Relaxed structures from a DFT study of an adlayer of CH3O on Mo/Si-terminated tetragonal MoSi2(110)

They can include metastable forms and reference structures, such as a clean host or a free molecule. Learned potentials proposed many of the starting structures, and made any amorphous part.

A slab (C14H42Mo28O14Si56), relaxed in rev-vdW-DF2 with the first 42 atoms held:
154
Lattice="12.0174 0 0 -6.0044 10.4182 0 0 0 25" pbc="T T F"
Si 10.746 0.245 6
Mo 8.155 0.744 6
Si 5.564 1.243 6
Si 3.021 1.733 6
Mo 0.43 2.232 6
Si 9.857 2.732 6
Si 7.314 3.222 6
Mo 4.723 3.721 6
Si 2.132 4.22 6
Si -0.411 4.71 6
Mo -3.002 5.209 6
Si 6.424 5.708 6
Si 3.881 6.198 6
Mo 1.29 6.697 6
Si -1.301 7.197 6
Si -3.844 7.686 6
Mo 5.583 8.186 6
Si 2.992 8.685 6
Si 0.449 9.175 6
Mo -2.142 9.674 6
Si -4.733 10.173 6
Mo 0 0 8.274
Si 9.426 0.499 8.274
Si 6.884 0.989 8.274
Mo 4.293 1.488 8.274
Si 1.702 1.988 8.274
Si -0.841 2.477 8.274
Mo 8.585 2.977 8.274
Si 5.994 3.476 8.274
Si 3.451 3.966 8.274
Mo 0.86 4.465 8.274
Si -1.731 4.964 8.274
Si 7.744 5.454 8.274
Mo 5.153 5.953 8.274
Si 2.562 6.452 8.274
Si 0.019 6.942 8.274
Mo -2.572 7.441 8.274
Si 6.854 7.941 8.274
Si 4.312 8.431 8.274
Mo 1.721 8.93 8.274
Si -0.871 9.429 8.274
Si -3.413 9.919 8.274
Mo 8.128 0.712 10.472
Mo 0.422 2.258 10.502
Si 9.799 2.624 10.499
Mo 4.717 3.724 10.476
Si -0.338 4.849 10.485
Mo -2.999 5.218 10.544
Si 3.91 6.181 10.54
Mo 1.329 6.686 10.457
Mo 5.581 8.18 10.545
Si 3.023 8.687 10.531
Si 0.472 9.122 10.495
Mo -2.158 9.691 10.487
Si 10.797 0.256 10.579
Si 5.555 1.264 10.607
Si 3.024 1.744 10.555
Si 7.243 3.205 10.626
Si 2.149 4.216 10.628
Si 6.429 5.691 10.57
Si -3.843 7.69 10.603
Si -4.735 10.182 10.577
Si -1.267 7.193 10.72
Si -1.389 3.962 12.333
Si -0.779 9.299 12.534
Si 9.437 0.445 12.597
Si 2.567 6.494 12.648
Si 1.658 1.966 12.699
Mo 8.506 2.821 12.715
Mo 1.713 8.873 12.69
Mo -0.017 0.042 12.807
Mo 4.231 1.434 12.767
Si 3.504 3.936 12.83
Si 7.755 5.398 12.762
Mo 5.185 5.943 12.797
Mo -2.526 7.504 12.843
Mo 0.944 4.507 12.936
Si 4.25 8.383 12.857
Si -3.428 9.918 12.868
Si 6.831 0.934 12.956
Si 6.978 7.978 13.049
Si 6.371 3.718 13.896
O -3.301 5.951 14.138
Si 0.562 6.866 14.119
O 2.702 4.341 14.362
O 4.882 8.987 14.391
O -2.589 10.345 14.4
O 1.385 10.367 14.4
O 5.071 2.642 14.494
O -1.081 7.451 14.593
Si -0.595 1.707 14.717
O -4.534 8.235 14.696
H 9.247 4.045 14.764
H -1.483 5.262 14.801
O 5.126 5.896 14.837
O 0.031 3.325 14.883
O 9.751 2.058 15.041
C -2.547 5.091 14.979
H -0.366 9.636 15.233
H 3.471 10.319 15.169
H 3.246 6.629 15.311
O 7.065 3.983 15.414
H 3.133 8.605 15.434
C 3.928 9.357 15.397
H 1.656 0.055 15.511
H 2.255 2.661 15.509
C 0.691 9.779 15.489
H 4.911 0.94 15.628
C 2.685 3.668 15.601
C 2.737 0.102 15.651
C 5.353 1.925 15.709
O 1.097 6.546 15.726
H 1.146 8.811 15.691
H 6.432 1.848 15.844
C 4.195 6.329 15.772
H 6.683 6.771 15.914
C -1.549 7.539 15.94
H -2.637 7.551 15.91
H 3.706 3.611 15.977
H -2.812 5.298 16.026
C 7.018 7.811 15.957
O -0.143 0.952 16.14
H 3.004 1.067 16.096
H 8.157 1.449 16.181
C -0.206 3.862 16.207
H 0.049 4.923 16.19
C 9.131 1.931 16.317
H 2.095 4.269 16.298
H 6.192 8.455 16.288
H -2.955 9.725 16.344
H 4.601 7.169 16.362
H -1.195 8.467 16.416
H 4.442 9.406 16.367
H 0.781 10.395 16.401
H -1.251 3.727 16.503
H 3.956 5.537 16.506
H -1.207 6.689 16.544
H 4.929 2.446 16.579
C 6.689 4.322 16.724
H -4.194 7.917 16.706
H 8.968 2.917 16.777
H 5.623 4.569 16.819
H 0.43 3.354 16.942
H 9.734 1.31 16.992
C 1.357 6.983 17.037
H 7.27 5.197 17.065
H 2.34 7.479 17.115
H 6.914 3.484 17.411
H 0.596 7.679 17.43
C 0.197 1.003 17.5
H 1.237 1.351 17.642
H 1.379 6.1 17.705
H -5.881 10.403 17.923
H -0.468 1.665 18.083

A slab (C14H42Mo28O14Si56), relaxed in rev-vdW-DF2 with the first 42 atoms held:
154
Lattice="12.0174 0 0 -6.0044 10.4182 0 0 0 25" pbc="T T F"
Si 10.746 0.245 6
Mo 8.155 0.744 6
Si 5.564 1.243 6
Si 3.021 1.733 6
Mo 0.43 2.232 6
Si 9.857 2.732 6
Si 7.314 3.222 6
Mo 4.723 3.721 6
Si 2.132 4.22 6
Si -0.411 4.71 6
Mo -3.002 5.209 6
Si 6.424 5.708 6
Si 3.881 6.198 6
Mo 1.29 6.697 6
Si -1.301 7.197 6
Si -3.844 7.686 6
Mo 5.583 8.186 6
Si 2.992 8.685 6
Si 0.449 9.175 6
Mo -2.142 9.674 6
Si -4.733 10.173 6
Mo 0 0 8.274
Si 9.426 0.499 8.274
Si 6.884 0.989 8.274
Mo 4.293 1.488 8.274
Si 1.702 1.988 8.274
Si -0.841 2.477 8.274
Mo 8.585 2.977 8.274
Si 5.994 3.476 8.274
Si 3.451 3.966 8.274
Mo 0.86 4.465 8.274
Si -1.731 4.964 8.274
Si 7.744 5.454 8.274
Mo 5.153 5.953 8.274
Si 2.562 6.452 8.274
Si 0.019 6.942 8.274
Mo -2.572 7.441 8.274
Si 6.854 7.941 8.274
Si 4.312 8.431 8.274
Mo 1.721 8.93 8.274
Si -0.871 9.429 8.274
Si -3.413 9.919 8.274
Si 5.556 1.246 10.469
Si 2.992 1.725 10.489
Mo 0.434 2.237 10.464
Si 7.378 3.249 10.523
Mo 4.675 3.74 10.472
Mo -2.978 5.221 10.468
Si -3.808 7.652 10.547
Mo 5.583 8.17 10.508
Mo -2.157 9.658 10.503
Si 10.782 0.238 10.575
Mo 8.152 0.736 10.57
Si 2.101 4.219 10.594
Si -0.402 4.688 10.586
Si 6.465 5.689 10.616
Si 3.872 6.189 10.568
Mo 1.316 6.698 10.571
Si -1.285 7.206 10.611
Si 2.979 8.715 10.586
Si 0.433 9.152 10.632
Si -4.708 10.156 10.561
Si 9.902 2.736 10.66
Si 6.075 3.57 12.512
Mo 4.276 1.537 12.56
Si 1.626 2.017 12.615
Si -1.773 4.971 12.638
Si 6.96 7.939 12.604
Si 9.642 0.844 12.743
Si 6.737 1.04 12.691
Si 4.3 8.25 12.731
Mo 6.032 10.349 12.736
Mo 8.571 3.034 12.817
Mo 5.182 5.9 12.785
Si 3.407 3.942 12.895
Mo 0.813 4.449 12.918
Si -0.015 6.942 12.927
Mo -2.512 7.468 12.865
Mo 1.675 8.927 12.93
Si 2.595 6.329 12.997
Si -0.868 9.556 12.955
Si -3.448 10.118 13.023
Si -1.025 2.862 14.101
Si 7.625 6.038 14.05
O 2.897 10.309 14.056
O 7.341 1.72 14.214
O 4.947 9.03 14.167
O 3.933 2.989 14.312
O 2.412 7.459 14.398
O -2.92 9.14 14.427
O -0.336 1.253 14.499
O 8.075 4.413 14.501
O -0.981 7.177 14.452
O 0.1 9.556 14.497
O 5.454 5.481 14.836
H 5.484 1.438 15.044
O 1.43 4.79 14.98
H 2.127 2.335 15.058
H 6.06 3.118 15.111
C 6.363 2.069 15.195
H -1.109 5.269 15.286
H 5.803 7.49 15.26
C 8.991 0.232 15.429
C 3.175 2.438 15.369
C 5.185 8.371 15.407
H 9.322 1.274 15.513
H 3.538 5.099 15.512
C -1.282 6.317 15.543
H 0.947 0.182 15.648
H 3.577 1.442 15.599
O 7.715 6.743 15.587
O -1.205 3.321 15.729
C 0.212 0.968 15.781
H -2.328 6.475 15.814
H 0.913 7.098 15.796
C 1.952 7.41 15.751
H 4.226 8.061 15.832
C -3.33 9.185 15.786
H 8.012 0.145 15.902
C 8.165 4.098 15.892
C 4.559 5.272 15.884
H -4.387 8.937 15.883
C -0.292 9.52 15.858
H 3.702 10.003 15.943
H 8.472 3.058 15.973
H -1.091 10.252 16.022
H 5.664 9.071 16.097
H 0.703 1.842 16.215
H 6.781 1.87 16.195
H 2.062 8.415 16.173
H -0.651 8.534 16.161
H -3.14 10.191 16.191
H 3.235 3.071 16.264
C 1.247 4.512 16.325
H 2.567 6.711 16.322
H 7.189 4.228 16.37
H 8.905 4.732 16.38
H -0.652 6.575 16.411
H -2.749 8.459 16.363
H 11.445 0.632 16.475
H 4.865 4.39 16.49
H 0.548 9.801 16.509
H 1.118 3.443 16.558
H 4.529 6.133 16.584
H 0.384 5.025 16.781
H 2.136 4.835 16.912
C 7.327 6.671 16.936
C -1.391 3.033 17.087
H 6.558 5.917 17.133
H 9.918 2.201 17.258
H 6.932 7.647 17.271
H -0.445 2.773 17.59
H -1.791 3.923 17.604
H 8.209 6.444 17.566

A slab (C15H45Mo28O15Si56), relaxed in rev-vdW-DF2 with the first 42 atoms held:
159
Lattice="12.0174 0 0 -6.0044 10.4182 0 0 0 25" pbc="T T F"
Si 10.746 0.245 6
Mo 8.155 0.744 6
Si 5.564 1.243 6
Si 3.021 1.733 6
Mo 0.43 2.232 6
Si 9.857 2.732 6
Si 7.314 3.222 6
Mo 4.723 3.721 6
Si 2.132 4.22 6
Si -0.411 4.71 6
Mo -3.002 5.209 6
Si 6.424 5.708 6
Si 3.881 6.198 6
Mo 1.29 6.697 6
Si -1.301 7.197 6
Si -3.844 7.686 6
Mo 5.583 8.186 6
Si 2.992 8.685 6
Si 0.449 9.175 6
Mo -2.142 9.674 6
Si -4.733 10.173 6
Mo 0 0 8.274
Si 9.426 0.499 8.274
Si 6.884 0.989 8.274
Mo 4.293 1.488 8.274
Si 1.702 1.988 8.274
Si -0.841 2.477 8.274
Mo 8.585 2.977 8.274
Si 5.994 3.476 8.274
Si 3.451 3.966 8.274
Mo 0.86 4.465 8.274
Si -1.731 4.964 8.274
Si 7.744 5.454 8.274
Mo 5.153 5.953 8.274
Si 2.562 6.452 8.274
Si 0.019 6.942 8.274
Mo -2.572 7.441 8.274
Si 6.854 7.941 8.274
Si 4.312 8.431 8.274
Mo 1.721 8.93 8.274
Si -0.871 9.429 8.274
Si -3.413 9.919 8.274
Mo 0.451 2.244 10.472
Si 7.392 3.14 10.467
Si 2.084 4.208 10.514
Mo -2.983 5.206 10.504
Si 6.461 5.798 10.52
Si 3.884 6.243 10.541
Mo 1.308 6.665 10.527
Si -1.319 7.199 10.542
Mo 5.584 8.181 10.498
Si 2.975 8.722 10.533
Mo -2.165 9.669 10.498
Si -4.718 10.165 10.537
Si 10.78 0.255 10.571
Mo 8.137 0.764 10.584
Si 5.492 1.257 10.601
Si 3.014 1.707 10.6
Mo 4.694 3.719 10.554
Si -0.411 4.699 10.59
Si -3.809 7.654 10.556
Si 0.404 9.165 10.587
Si 9.931 2.744 10.679
Si 6.483 4.163 12.323
Si 3.377 4.088 12.627
Si -0.014 7.073 12.617
Si 6.903 7.942 12.626
Si 6.622 0.756 12.679
Si 1.556 2.017 12.653
Si 4.264 8.348 12.725
Mo 1.778 8.939 12.691
Mo 6.026 10.381 12.739
Si 9.6 0.803 12.754
Mo 8.602 3.05 12.8
Si -1.709 4.94 12.802
Mo -2.599 7.405 12.783
Mo 0.846 4.481 12.906
Mo 5.143 6.042 12.864
Si -3.439 9.881 12.875
Mo 4.146 1.324 13.047
Si 2.555 6.445 12.957
Si -0.767 9.319 13.48
O 7.167 1.798 13.963
O 4.133 3.292 13.959
O 2.785 10.323 14.039
Si -1.049 2.803 14.072
Si 7.504 5.968 14.058
O 4.909 9.111 14.165
O -2.118 5.881 14.316
O 2.276 7.492 14.335
O -2.917 8.969 14.363
O -0.315 1.226 14.533
O 7.944 4.316 14.512
O 4.584 5.995 14.864
O 0.97 4.891 14.964
H -0.359 6.682 15.033
H 1.663 0.958 15.091
O 3.781 0.968 15.138
H 3.098 4.587 15.117
O -0.114 9.197 15.058
H 5.676 1.247 15.236
C 6.436 2.021 15.173
H 2.521 2.908 15.179
H 5.97 3.01 15.152
C 3.399 3.548 15.157
C 8.763 0.243 15.409
C -1.344 6.363 15.397
H -4.684 8.777 15.405
C 0.705 1.22 15.543
H 8.958 1.317 15.503
H 5.868 7.821 15.465
C 5.125 8.617 15.476
O 7.428 6.534 15.633
C -3.639 9.009 15.581
O -1.168 3.325 15.697
C 2.036 7.432 15.731
H -1.868 7.216 15.83
H 1.775 10.417 15.821
H 8.638 3.032 15.92
C 8.269 4.049 15.875
H 4.19 8.213 15.866
H 7.099 1.942 16.036
H 0.787 2.206 15.994
H 4.052 3.378 16.008
H 1.055 7.018 15.954
H -3.545 9.999 16.003
H 3.536 10.126 15.961
H -1.223 5.562 16.133
H 2.096 8.445 16.137
H 5.453 9.447 16.113
H 9.046 4.718 16.242
C 4.917 5.675 16.17
H 2.804 6.806 16.19
H 0.446 0.502 16.331
C 1.129 4.652 16.309
H 5.676 4.874 16.253
H -3.212 8.287 16.271
C -0.463 9.191 16.419
C 3.775 1.228 16.506
H 7.367 4.125 16.494
H 1.205 3.591 16.605
H -1.54 9.177 16.58
H 2.051 5.112 16.719
H 4.028 5.324 16.731
H 5.282 6.546 16.735
H 2.93 1.872 16.827
H 10.51 1.623 16.886
H 4.697 1.732 16.871
H 0.301 5.072 16.917
H -0.035 8.307 16.92
H -0.054 10.087 16.92
C -1.319 2.707 16.952
C 7.62 6.585 17.018
H 3.689 0.309 17.114
H -3.329 6.547 17.292
H 7.2 7.529 17.413
H 9.86 3.166 17.505
H 7.113 5.761 17.544
H -0.416 2.855 17.57

A slab (C15H45Mo28O15Si56), relaxed in rev-vdW-DF2 with the first 42 atoms held:
159
Lattice="12.0174 0 0 -6.0044 10.4182 0 0 0 25" pbc="T T F"
Si 10.746 0.245 6
Mo 8.155 0.744 6
Si 5.564 1.243 6
Si 3.021 1.733 6
Mo 0.43 2.232 6
Si 9.857 2.732 6
Si 7.314 3.222 6
Mo 4.723 3.721 6
Si 2.132 4.22 6
Si -0.411 4.71 6
Mo -3.002 5.209 6
Si 6.424 5.708 6
Si 3.881 6.198 6
Mo 1.29 6.697 6
Si -1.301 7.197 6
Si -3.844 7.686 6
Mo 5.583 8.186 6
Si 2.992 8.685 6
Si 0.449 9.175 6
Mo -2.142 9.674 6
Si -4.733 10.173 6
Mo 0 0 8.274
Si 9.426 0.499 8.274
Si 6.884 0.989 8.274
Mo 4.293 1.488 8.274
Si 1.702 1.988 8.274
Si -0.841 2.477 8.274
Mo 8.585 2.977 8.274
Si 5.994 3.476 8.274
Si 3.451 3.966 8.274
Mo 0.86 4.465 8.274
Si -1.731 4.964 8.274
Si 7.744 5.454 8.274
Mo 5.153 5.953 8.274
Si 2.562 6.452 8.274
Si 0.019 6.942 8.274
Mo -2.572 7.441 8.274
Si 6.854 7.941 8.274
Si 4.312 8.431 8.274
Mo 1.721 8.93 8.274
Si -0.871 9.429 8.274
Si -3.413 9.919 8.274
Mo 0.459 2.24 10.464
Si 7.386 3.155 10.471
Mo 4.709 3.71 10.549
Mo -3.002 5.206 10.478
Si 6.444 5.775 10.521
Mo 1.288 6.703 10.496
Si -3.819 7.651 10.54
Mo 5.577 8.185 10.503
Mo -2.169 9.649 10.52
Si -4.728 10.153 10.512
Si 10.774 0.247 10.559
Mo 8.143 0.741 10.585
Si 5.502 1.265 10.568
Si 3.011 1.725 10.564
Si 2.103 4.239 10.558
Si -0.384 4.69 10.559
Si 3.856 6.235 10.591
Si -1.28 7.175 10.573
Si 2.957 8.696 10.597
Si 0.436 9.157 10.595
Si 9.93 2.739 10.659
Si 6.499 4.137 12.388
Si 1.6 2.035 12.648
Si -1.709 4.954 12.611
Si 6.906 7.938 12.614
Si 9.639 0.835 12.737
Si 6.724 0.976 12.694
Si 3.448 4.115 12.673
Si 4.194 8.281 12.735
Mo 6.024 10.366 12.708
Mo 8.65 3.057 12.818
Mo 5.176 6.053 12.796
Si 0.075 6.918 12.841
Mo -2.501 7.388 12.798
Si -0.858 9.433 12.849
Si -3.516 10.019 12.806
Mo 4.192 1.411 12.865
Mo 0.87 4.463 12.866
Mo 1.653 9.005 12.921
Si -0.936 2.813 14.025
O 4.225 3.242 13.989
Si 2.691 6.067 14.029
O 7.295 1.84 14.098
Si 7.672 5.998 14.071
O 4.904 9.137 14.116
O 2.851 10.379 14.081
O -2.889 9.039 14.154
O -0.925 7.16 14.359
O 0.053 9.594 14.405
O -0.229 1.224 14.528
O 8.259 4.396 14.578
O 2.247 7.656 14.623
O 4.197 6.017 14.967
H 1.746 0.902 15.105
O 1.513 5.233 15.095
O 3.831 0.814 15.189
H 5.557 1.555 15.151
C 6.456 2.177 15.2
H 2.712 2.634 15.246
H 6.187 3.236 15.15
H -1.057 5.253 15.184
H -4.548 8.435 15.184
C 3.581 3.281 15.252
H 5.801 7.741 15.344
C 8.945 0.41 15.419
H 9.171 1.481 15.406
H 3.273 4.287 15.419
C -1.199 6.304 15.445
C 5.242 8.675 15.408
C -3.567 8.854 15.382
C 0.802 1.263 15.526
O -1.055 3.332 15.676
O 7.159 6.369 15.661
H -2.24 6.453 15.745
C -0.312 9.304 15.748
H -1.387 9.361 15.82
H 7.991 0.256 15.934
H 0.944 2.289 15.872
H 5.83 9.446 15.913
H -3.66 9.798 15.908
H 4.286 2.999 16.031
C 8.373 4.087 15.968
C 2.168 7.787 16.05
H -2.975 8.164 15.986
H 4.332 8.506 15.985
H 3.747 10.315 15.952
H 6.995 1.976 16.135
H 8.676 3.05 16.055
H 0.009 8.323 16.064
H 5.385 4.958 16.301
C 4.593 5.716 16.308
H -0.556 6.553 16.306
H 2.103 8.839 16.317
H 0.51 0.651 16.393
H 9.133 4.713 16.448
H 1.294 7.261 16.436
H 0.131 10.069 16.408
H 7.413 4.218 16.478
C 1.354 4.812 16.453
H 3.056 7.357 16.517
C 3.814 0.944 16.561
H 1.807 3.827 16.641
H 0.29 4.742 16.677
H 4.978 6.617 16.802
H 2.972 1.572 16.948
H 10.625 1.667 16.917
H 3.752 5.337 16.899
H 4.736 1.4 17.001
C -1.145 2.739 16.951
C 7.449 6.663 16.996
H 1.814 5.528 17.148
H -2.293 10.39 17.097
H -3.493 6.627 17.24
H 7.08 7.673 17.26
H -0.195 2.84 17.506
H 10.098 3.249 17.55
H 6.942 5.941 17.663

A slab (C15H45Mo28O15Si56), relaxed in rev-vdW-DF2 with the first 42 atoms held:
159
Lattice="12.0174 0 0 -6.0044 10.4182 0 0 0 25" pbc="T T F"
Si 10.746 0.245 6
Mo 8.155 0.744 6
Si 5.564 1.243 6
Si 3.021 1.733 6
Mo 0.43 2.232 6
Si 9.857 2.732 6
Si 7.314 3.222 6
Mo 4.723 3.721 6
Si 2.132 4.22 6
Si -0.411 4.71 6
Mo -3.002 5.209 6
Si 6.424 5.708 6
Si 3.881 6.198 6
Mo 1.29 6.697 6
Si -1.301 7.197 6
Si -3.844 7.686 6
Mo 5.583 8.186 6
Si 2.992 8.685 6
Si 0.449 9.175 6
Mo -2.142 9.674 6
Si -4.733 10.173 6
Mo 0 0 8.274
Si 9.426 0.499 8.274
Si 6.884 0.989 8.274
Mo 4.293 1.488 8.274
Si 1.702 1.988 8.274
Si -0.841 2.477 8.274
Mo 8.585 2.977 8.274
Si 5.994 3.476 8.274
Si 3.451 3.966 8.274
Mo 0.86 4.465 8.274
Si -1.731 4.964 8.274
Si 7.744 5.454 8.274
Mo 5.153 5.953 8.274
Si 2.562 6.452 8.274
Si 0.019 6.942 8.274
Mo -2.572 7.441 8.274
Si 6.854 7.941 8.274
Si 4.312 8.431 8.274
Mo 1.721 8.93 8.274
Si -0.871 9.429 8.274
Si -3.413 9.919 8.274
Mo 0.455 2.236 10.468
Si 7.387 3.153 10.472
Si 2.091 4.213 10.52
Mo -2.995 5.209 10.476
Si 6.451 5.783 10.527
Si 3.893 6.229 10.548
Si -3.814 7.652 10.537
Mo 5.581 8.178 10.495
Mo -2.166 9.649 10.531
Si -4.727 10.153 10.516
Si 10.777 0.255 10.559
Mo 8.137 0.741 10.6
Si 5.496 1.269 10.563
Si 3.006 1.714 10.571
Mo 4.707 3.728 10.565
Si -0.394 4.682 10.564
Mo 1.325 6.689 10.571
Si -1.289 7.175 10.574
Si 2.974 8.718 10.554
Si 0.43 9.153 10.594
Si 9.926 2.737 10.665
Si 6.537 4.174 12.388
Si 3.391 4.038 12.648
Si -1.737 4.939 12.619
Si 6.92 7.91 12.61
Si 6.701 0.995 12.69
Si 1.575 2.043 12.656
Si 4.27 8.351 12.706
Mo 6.022 10.347 12.714
Si 9.628 0.808 12.759
Mo 8.65 3.048 12.824
Mo -2.515 7.393 12.812
Si -3.507 10.034 12.82
Mo 4.186 1.442 12.885
Mo 0.825 4.453 12.916
Mo 5.173 6.052 12.874
Si 2.571 6.395 12.934
Si -0.028 6.913 12.889
Mo 1.646 8.95 12.888
Si -0.859 9.443 12.879
O 4.211 3.34 13.992
O 7.315 1.828 14.091
Si -0.954 2.742 14.071
Si 7.728 5.986 14.129
O 2.82 10.316 14.064
O -2.908 9.057 14.175
O 4.915 9.091 14.154
O 2.353 7.482 14.324
O -0.969 7.16 14.415
O 0.08 9.553 14.421
O -0.232 1.156 14.531
O 8.284 4.382 14.62
O 4.636 5.979 14.873
H 1.783 0.969 15.038
O 1.037 4.934 14.985
O 3.849 0.922 15.089
H 5.555 1.59 15.1
H 6.213 3.247 15.136
C 6.465 2.185 15.182
H 2.613 2.825 15.182
C 3.461 3.504 15.197
H 3.113 4.53 15.206
H -1.167 5.256 15.253
H -4.577 8.664 15.308
C 8.86 0.251 15.436
H 5.916 7.783 15.405
C -3.539 8.957 15.441
C 0.816 1.174 15.511
H 9.064 1.324 15.512
C -1.289 6.312 15.505
C 5.193 8.596 15.453
O -1.178 3.182 15.709
O 7.414 6.482 15.71
C 2.13 7.346 15.721
H -2.327 6.505 15.775
C -0.262 9.343 15.79
H 7.895 0.032 15.9
H 1.134 6.952 15.908
H 4.274 8.213 15.899
H -1.334 9.213 15.871
H -3.48 9.91 15.947
H 0.859 2.149 15.99
H 4.113 3.309 16.046
C 8.373 4.063 16.013
H -3.002 8.209 16.02
H 3.648 10.127 15.957
H 6.981 1.957 16.122
H 8.618 3.011 16.093
H 2.872 6.655 16.118
H 5.571 9.425 16.064
C 4.936 5.671 16.19
H 2.256 8.329 16.188
H 0.233 8.473 16.213
H 0.613 0.424 16.286
C 1.083 4.591 16.324
H 5.702 4.882 16.304
H -0.65 6.554 16.37
H 0.028 10.234 16.365
C 3.855 1.106 16.462
H 1.406 3.559 16.541
H 7.414 4.239 16.511
H 9.16 4.645 16.503
H 4.039 5.31 16.731
H 2.963 1.658 16.838
H 0.114 4.726 16.836
H 5.277 6.55 16.76
H 10.708 1.432 16.866
H 4.731 1.672 16.856
H 1.811 5.222 16.877
H 3.868 0.149 17.028
C -1.228 2.525 16.955
C 7.617 6.694 17.074
H -3.333 6.685 17.36
H 7.199 7.675 17.371
H 9.92 2.883 17.535
H -0.331 2.752 17.557
H 7.111 5.921 17.677

A slab (C15H45Mo28O15Si56), relaxed in rev-vdW-DF2 with the first 42 atoms held:
159
Lattice="12.0174 0 0 -6.0044 10.4182 0 0 0 25" pbc="T T F"
Si 10.746 0.245 6
Mo 8.155 0.744 6
Si 5.564 1.243 6
Si 3.021 1.733 6
Mo 0.43 2.232 6
Si 9.857 2.732 6
Si 7.314 3.222 6
Mo 4.723 3.721 6
Si 2.132 4.22 6
Si -0.411 4.71 6
Mo -3.002 5.209 6
Si 6.424 5.708 6
Si 3.881 6.198 6
Mo 1.29 6.697 6
Si -1.301 7.197 6
Si -3.844 7.686 6
Mo 5.583 8.186 6
Si 2.992 8.685 6
Si 0.449 9.175 6
Mo -2.142 9.674 6
Si -4.733 10.173 6
Mo 0 0 8.274
Si 9.426 0.499 8.274
Si 6.884 0.989 8.274
Mo 4.293 1.488 8.274
Si 1.702 1.988 8.274
Si -0.841 2.477 8.274
Mo 8.585 2.977 8.274
Si 5.994 3.476 8.274
Si 3.451 3.966 8.274
Mo 0.86 4.465 8.274
Si -1.731 4.964 8.274
Si 7.744 5.454 8.274
Mo 5.153 5.953 8.274
Si 2.562 6.452 8.274
Si 0.019 6.942 8.274
Mo -2.572 7.441 8.274
Si 6.854 7.941 8.274
Si 4.312 8.431 8.274
Mo 1.721 8.93 8.274
Si -0.871 9.429 8.274
Si -3.413 9.919 8.274
Mo 0.454 2.239 10.461
Si 7.376 3.121 10.468
Si 2.086 4.211 10.5
Mo 9.012 5.212 10.487
Si 6.448 5.819 10.486
Si -3.796 7.662 10.547
Mo 5.581 8.177 10.496
Si 2.961 8.714 10.537
Mo -2.163 9.663 10.522
Si -4.72 10.158 10.516
Si 10.777 0.256 10.562
Mo 8.143 0.76 10.588
Si 5.494 1.264 10.598
Si 3.015 1.717 10.575
Mo 4.716 3.735 10.569
Si -0.401 4.688 10.568
Si 3.89 6.233 10.551
Mo 1.314 6.659 10.557
Si -1.292 7.192 10.6
Si 0.41 9.148 10.596
Si 9.93 2.732 10.673
Si 6.648 4.307 12.315
Si 1.566 2.027 12.643
Si 3.354 4.043 12.608
Si -1.74 4.945 12.634
Si 6.933 7.914 12.6
Si 6.674 0.852 12.677
Si 4.268 8.357 12.705
Mo 1.759 8.934 12.708
Mo 6.033 10.354 12.711
Si 9.603 0.77 12.768
Mo 8.653 3.053 12.817
Mo -2.53 7.393 12.843
Si -3.461 10.02 12.805
Mo 0.822 4.441 12.911
Mo 5.182 6.056 12.943
Si 2.567 6.406 12.926
Si -0.03 6.96 12.881
Mo 4.158 1.448 12.955
Si -0.769 9.439 13.31
O 7.22 1.848 13.991
Si -0.995 2.746 14.043
O 4.212 3.423 13.961
O 4.95 9.069 14.143
O 2.795 10.312 14.075
Si 7.728 5.98 14.172
O -2.901 9.068 14.217
O 2.318 7.486 14.295
O -0.978 7.145 14.437
O -0.267 1.168 14.515
O 8.271 4.373 14.662
O 4.639 6.055 14.905
O -0.089 9.578 14.891
H 1.743 0.98 15.019
O 1.001 4.914 14.976
O 3.737 1.018 15.079
H 5.513 1.593 15.09
C 6.416 2.2 15.12
H 2.606 2.954 15.147
H 6.164 3.262 15.075
C 3.463 3.621 15.164
H 3.12 4.649 15.163
H -1.253 5.233 15.235
H -4.652 8.734 15.233
C 8.721 0.286 15.435
C -3.611 8.977 15.44
C 0.787 1.223 15.488
H 8.958 1.353 15.503
C -1.32 6.288 15.515
C 5.113 8.679 15.495
H 5.864 7.893 15.57
O -1.243 3.177 15.684
O 7.359 6.492 15.742
C 1.972 7.43 15.667
H 7.712 0.099 15.807
H -2.345 6.525 15.802
H 0.968 7.033 15.79
H 0.849 2.224 15.907
H 4.166 8.293 15.875
H 6.963 1.976 16.04
H 4.114 3.426 16.012
H -3.148 8.194 16.03
H -3.546 9.919 15.967
H 3.444 10.149 16.035
C 8.322 4.059 16.056
H 2.033 8.444 16.071
H 5.41 9.56 16.078
H 8.566 3.008 16.153
C 4.876 5.768 16.245
H 2.69 6.787 16.182
C -0.471 9.334 16.224
H 0.58 0.518 16.305
C 1.053 4.606 16.322
H -1.542 9.174 16.328
H 5.62 4.965 16.4
H -0.663 6.476 16.376
C 3.726 1.246 16.451
H 7.349 4.238 16.527
H 1.481 3.615 16.568
H 9.097 4.643 16.566
H 0.037 8.452 16.633
H 3.945 5.435 16.742
H 10.642 1.415 16.82
H 4.657 1.715 16.841
H 2.898 1.907 16.785
H 0.066 4.644 16.811
H 5.21 6.648 16.812
H -0.184 10.198 16.846
C -1.263 2.505 16.923
H 1.697 5.321 16.875
H 3.609 0.315 17.038
C 7.591 6.695 17.106
H -3.355 6.676 17.377
H 7.185 7.678 17.413
H -0.342 2.699 17.499
H 9.914 2.875 17.536
H 7.087 5.924 17.713
